Relaxed structures: CuSn with Ag on 3 of 10 Cu sites

The cell and atoms relaxed within their starting symmetry. The learned potential PET-MAD chose the sites of any additives.

The crystal (Ag3Cu7Sn10), relaxed in r2SCAN:
{"group": "P-1", "cell": {"a": 6.697, "b": 7.281, "c": 8.954, "alpha": 66.05, "beta": 89.36, "gamma": 89.91}, "sites": [["Ag", "1g", 0, 0.5, 0.5], ["Ag", "2i", 0.1911, 0.0993, 0.3051], ["Cu", "1f", 0.5, 0, 0.5], ["Cu", "2i", 0.1056, 0.801, 0.9063], ["Cu", "2i", 0.3069, 0.4039, 0.7072], ["Cu", "2i", 0.3958, 0.6988, 0.1026], ["Sn", "2i", 0.0365, 0.4945, 0.1839], ["Sn", "2i", 0.1798, 0.1093, 0.621], ["Sn", "2i", 0.2535, 0.0841, 0.9934], ["Sn", "2i", 0.3688, 0.7097, 0.4051], ["Sn", "2i", 0.4428, 0.6786, 0.8052]]}
